Relaxed structures: I4/mmm Sr2TiO4(110) on P63mc CuI(11-20)

3 cells of Sr2TiO4(110) on 2 of CuI(11-20), with [1-1-1] along [0001]; the film is strained by +1.7% and −3.4% in the plane and +0.7% along its normal. The learned potential PET-MAD placed the film on the substrate, for up to three pairs of terminations. DFT then relaxed up to 6 Å on each side of the interface, with the rest of the substrate held and the rest of the film rigid, and the same atoms of each slab alone.

The interface (36 Cu, 36 I, 84 O, 42 Sr and 21 Ti atoms), relaxed in r2SCAN+rVV10:
219
Lattice="6.9639 0 0 0 14.6043 0 0 0 51.2" pbc="T T F"
I 1.312 2.45 6.87
I 4.803 4.864 6.879
I 1.312 9.752 6.87
I 4.803 12.166 6.879
Cu 3.454 3.116 8.133
Cu 3.454 10.418 8.133
Cu 6.943 4.194 8.154
Cu 6.943 11.496 8.154
Cu 0.102 1.648 8.929
Cu 3.582 5.674 8.929
Cu 0.102 8.95 8.929
Cu 3.582 12.976 8.929
I 4.588 1.029 9.094
I 1.107 6.29 9.097
I 4.588 8.331 9.094
I 1.107 13.592 9.097
Cu 3.58 2.435 10.957
Cu 0.1 4.87 10.951
Cu 3.58 9.737 10.957
Cu 0.1 12.172 10.951
I 1.001 2.471 11.21
I 4.482 4.836 11.207
I 1.001 9.774 11.21
I 4.482 12.139 11.207
Cu 0.002 1.217 13.239
I 4.383 1.217 13.239
I 0.901 6.085 13.239
Cu 3.484 6.085 13.239
Cu 0.002 8.519 13.239
I 4.383 8.519 13.239
I 0.901 13.387 13.239
Cu 3.484 13.387 13.239
I 0.901 2.434 15.347
Cu 3.484 2.434 15.347
Cu 0.002 4.868 15.347
I 4.383 4.868 15.347
I 0.901 9.736 15.347
Cu 3.484 9.736 15.347
Cu 0.002 12.17 15.347
I 4.383 12.17 15.347
Cu 0.002 1.217 17.455
I 4.383 1.217 17.455
I 0.901 6.085 17.455
Cu 3.484 6.085 17.455
Cu 0.002 8.519 17.455
I 4.383 8.519 17.455
I 0.901 13.387 17.455
Cu 3.484 13.387 17.455
I 4.403 4.848 19.526
I 0.982 9.721 19.522
Cu 3.561 9.844 19.536
I 0.899 2.443 19.561
Cu 3.471 2.424 19.568
Cu 0.027 4.902 19.606
Cu 0.047 12.117 19.602
I 4.438 12.256 19.588
I 4.521 8.484 21.527
Cu 3.493 6.052 21.609
I 1.04 13.375 21.627
Cu 0.063 1.17 21.661
I 4.466 1.358 21.741
I 0.93 6.17 21.675
Cu 0.099 8.761 21.836
Cu 3.608 13.517 21.763
Cu 6.855 11.275 22.654
I 1.115 2.305 23.705
Cu 5.47 9.462 23.682
I 1.618 9.729 23.658
I 4.734 12.22 23.7
Cu 3.144 0.519 23.758
Cu 0.117 5.045 23.784
I 4.452 5.144 23.767
O 3.013 14.366 25.484
O 0.685 4.767 25.577
O 5.366 9.383 25.569
Ti 2.402 1.015 26.715
Sr 6.38 2.868 26.669
Sr 2.945 4.335 26.663
Sr 4.068 7.638 26.681
Ti 4.77 10.718 26.736
Sr 1.781 12.545 26.658
Sr 5.277 14.061 26.657
O 0.559 0.41 26.805
O 4.052 2.044 26.757
Ti 0.103 5.926 26.844
Sr 0.642 9.228 26.778
O 2.919 10.195 26.791
O 6.424 11.738 26.812
O 5.216 5.284 26.944
O 1.744 6.963 26.901
O 1.67 2.547 27.865
O 6.293 7.45 27.89
O 4.03 12.281 27.862
O 2.88 0.052 28.173
O 5.186 9.803 28.232
O 0.579 4.943 28.268
Sr 0.669 0.402 29.44
O 6.351 2.752 29.441
Ti 1.224 3.534 29.424
Ti 5.846 8.412 29.439
O 1.719 12.489 29.413
Ti 3.547 13.28 29.4
O 5.334 14.139 29.425
Sr 4.063 1.871 29.465
O 3.016 4.375 29.465
Sr 5.306 5.251 29.494
Sr 1.761 6.748 29.523
O 4.033 7.627 29.48
O 0.692 9.275 29.457
Sr 2.992 10.148 29.463
Sr 6.388 11.62 29.477
O 1.809 2.308 30.76
O 6.459 7.188 30.767
O 4.134 12.058 30.753
O 2.958 14.483 30.846
O 0.64 4.734 30.878
O 5.28 9.618 30.87
O 0.556 0.32 32.192
Ti 2.372 1.12 32.193
O 4.189 1.919 32.191
Sr 6.495 2.836 32.194
Sr 2.893 4.271 32.194
O 5.199 5.188 32.192
Ti 0.051 5.988 32.193
O 1.867 6.787 32.191
Sr 4.174 7.704 32.194
Sr 0.572 9.139 32.194
O 2.878 10.056 32.192
Ti 4.693 10.856 32.193
O 6.51 11.655 32.191
Sr 1.852 12.572 32.194
Sr 5.215 14.007 32.194
O 1.793 2.336 33.575
O 0.631 4.771 33.575
O 6.435 7.204 33.575
O 5.274 9.639 33.575
O 4.114 12.072 33.575
O 2.953 14.507 33.575
Sr 0.692 0.402 34.958
Sr 4.054 1.837 34.958
O 6.36 2.754 34.957
Ti 1.212 3.554 34.958
O 3.028 4.353 34.956
Sr 5.334 5.27 34.958
Sr 1.733 6.705 34.958
O 4.038 7.622 34.957
Ti 5.854 8.422 34.958
O 0.707 9.221 34.956
Sr 3.013 10.138 34.958
Sr 6.375 11.573 34.958
O 1.717 12.49 34.957
Ti 3.533 13.29 34.958
O 5.349 14.089 34.956
O 1.792 2.337 36.339
O 0.632 4.77 36.34
O 6.435 7.205 36.339
O 5.275 9.638 36.34
O 4.113 12.073 36.339
O 2.953 14.506 36.34
O 0.556 0.32 37.722
Ti 2.372 1.12 37.722
O 4.189 1.919 37.721
Sr 6.495 2.836 37.723
Sr 2.893 4.271 37.723
O 5.199 5.188 37.722
Ti 0.051 5.988 37.722
O 1.867 6.787 37.721
Sr 4.174 7.704 37.723
Sr 0.572 9.139 37.723
O 2.878 10.056 37.722
Ti 4.693 10.856 37.722
O 6.51 11.655 37.721
Sr 1.852 12.572 37.723
Sr 5.215 14.007 37.723
O 1.811 2.328 39.14
O 0.637 4.75 39.052
O 6.453 7.196 39.14
O 5.279 9.618 39.052
O 4.132 12.065 39.14
O 2.958 14.486 39.052
Sr 4.04 1.854 40.439
Sr 1.719 6.722 40.439
Sr 6.361 11.59 40.439
Sr 0.696 0.407 40.455
O 6.34 2.749 40.482
Ti 1.224 3.525 40.508
O 3.021 4.405 40.505
Sr 5.339 5.275 40.455
O 4.019 7.617 40.482
Ti 5.867 8.393 40.508
O 0.7 9.274 40.505
Sr 3.017 10.143 40.455
O 1.697 12.485 40.482
Ti 3.545 13.261 40.508
O 5.342 14.142 40.505
O 2.863 0.032 41.706
O 0.541 4.9 41.706
O 5.184 9.768 41.706
O 1.705 2.487 41.97
O 6.348 7.355 41.97
O 4.026 12.223 41.97
O 4.051 2.025 43.234
Sr 6.437 2.756 43.179
Sr 2.977 4.274 43.189
O 1.73 6.893 43.234
Sr 4.116 7.624 43.179
Sr 0.655 9.142 43.189
O 6.372 11.761 43.234
Sr 1.794 12.492 43.179
Sr 5.298 14.01 43.189
O 0.583 0.475 43.286
Ti 2.479 0.899 43.26
O 5.225 5.343 43.286
Ti 0.158 5.767 43.26
O 2.904 10.211 43.286
Ti 4.801 10.635 43.26
O 0.773 4.473 44.32
O 5.416 9.341 44.32
O 3.095 14.209 44.32

The strained slab of I4/mmm Sr2TiO4(110) alone (84 O, 42 Sr and 21 Ti atoms), relaxed in r2SCAN+rVV10:
147
Lattice="6.9639 0 0 0 14.6043 0 0 0 32" pbc="T T F"
O 0.763 4.486 6.649
O 5.406 9.354 6.649
O 3.085 14.222 6.649
O 0.575 0.468 7.702
Ti 2.472 0.907 7.709
O 4.053 2.024 7.745
O 5.218 5.336 7.702
Ti 0.15 5.775 7.709
O 1.732 6.893 7.744
O 2.896 10.204 7.702
Ti 4.793 10.643 7.709
O 6.375 11.76 7.745
Sr 6.429 2.767 7.79
Sr 2.966 4.283 7.77
Sr 4.108 7.635 7.79
Sr 0.644 9.151 7.77
Sr 1.786 12.503 7.79
Sr 5.287 14.019 7.77
O 1.705 2.487 8.985
O 6.347 7.355 8.985
O 4.026 12.223 8.985
O 2.862 0.031 9.257
O 0.541 4.899 9.257
O 5.183 9.767 9.257
O 3.021 4.404 10.448
O 0.699 9.272 10.448
O 5.342 14.14 10.448
Sr 0.688 0.405 10.507
Sr 4.04 1.861 10.52
O 6.335 2.747 10.471
Ti 1.222 3.527 10.452
Sr 5.33 5.273 10.506
Sr 1.718 6.729 10.52
O 4.014 7.615 10.471
Ti 5.865 8.395 10.452
Sr 3.008 10.142 10.507
Sr 6.361 11.597 10.52
O 1.692 12.483 10.471
Ti 3.544 13.264 10.452
O 1.806 2.331 11.822
O 6.449 7.199 11.822
O 4.127 12.068 11.822
O 0.634 4.751 11.903
O 5.277 9.619 11.903
O 2.955 14.488 11.903
O 0.554 0.321 13.236
Ti 2.37 1.121 13.237
O 4.186 1.919 13.236
Sr 6.493 2.837 13.238
Sr 2.891 4.271 13.238
O 5.197 5.189 13.236
Ti 0.049 5.989 13.237
O 1.865 6.787 13.236
Sr 4.172 7.705 13.238
Sr 0.57 9.14 13.238
O 2.876 10.057 13.236
Ti 4.691 10.857 13.237
O 6.508 11.656 13.236
Sr 1.85 12.573 13.238
Sr 5.212 14.008 13.238
O 1.791 2.337 14.62
O 0.629 4.772 14.619
O 6.433 7.205 14.62
O 5.272 9.64 14.619
O 4.112 12.073 14.62
O 2.95 14.508 14.619
Sr 0.69 0.403 16.003
Sr 4.052 1.838 16.003
O 6.357 2.755 16.001
Ti 1.209 3.555 16.002
O 3.026 4.353 16
Sr 5.332 5.271 16.003
Sr 1.73 6.706 16.003
O 4.036 7.623 16.001
Ti 5.852 8.423 16.002
O 0.704 9.222 16
Sr 3.011 10.139 16.003
Sr 6.373 11.574 16.003
O 1.715 12.491 16.001
Ti 3.531 13.291 16.002
O 5.347 14.09 16
O 1.79 2.337 17.383
O 0.63 4.771 17.384
O 6.432 7.206 17.383
O 5.273 9.639 17.384
O 4.111 12.074 17.383
O 2.951 14.507 17.384
O 0.554 0.321 18.766
Ti 2.37 1.121 18.766
O 4.186 1.919 18.765
Sr 6.493 2.837 18.767
Sr 2.891 4.271 18.767
O 5.197 5.189 18.766
Ti 0.049 5.989 18.766
O 1.865 6.787 18.765
Sr 4.172 7.705 18.767
Sr 0.57 9.14 18.767
O 2.876 10.057 18.766
Ti 4.691 10.857 18.766
O 6.508 11.656 18.765
Sr 1.85 12.573 18.767
Sr 5.212 14.008 18.767
O 0.634 4.75 20.096
O 5.277 9.619 20.096
O 2.956 14.487 20.096
O 1.808 2.329 20.184
O 6.451 7.197 20.184
O 4.13 12.065 20.184
Sr 0.694 0.408 21.499
Sr 4.038 1.855 21.483
O 6.338 2.75 21.526
O 3.019 4.406 21.549
Sr 5.336 5.276 21.499
Sr 1.716 6.723 21.483
O 4.016 7.618 21.526
O 0.697 9.274 21.549
Sr 3.015 10.144 21.499
Sr 6.359 11.591 21.483
O 1.695 12.486 21.526
O 5.34 14.142 21.549
Ti 1.222 3.525 21.553
Ti 5.864 8.393 21.553
Ti 3.543 13.262 21.553
O 2.861 0.033 22.75
O 0.539 4.901 22.75
O 5.182 9.769 22.75
O 1.703 2.488 23.015
O 6.346 7.356 23.015
O 4.024 12.224 23.015
Sr 6.435 2.756 24.223
Sr 2.974 4.275 24.233
Sr 4.114 7.624 24.223
Sr 0.653 9.143 24.233
Sr 1.792 12.492 24.223
Sr 5.296 14.011 24.233
O 0.581 0.476 24.331
Ti 2.477 0.899 24.304
O 4.049 2.026 24.278
O 5.223 5.344 24.331
Ti 0.156 5.768 24.304
O 1.727 6.894 24.278
O 2.902 10.212 24.331
Ti 4.798 10.636 24.304
O 6.37 11.762 24.278
O 0.771 4.474 25.364
O 5.414 9.342 25.364
O 3.092 14.21 25.364
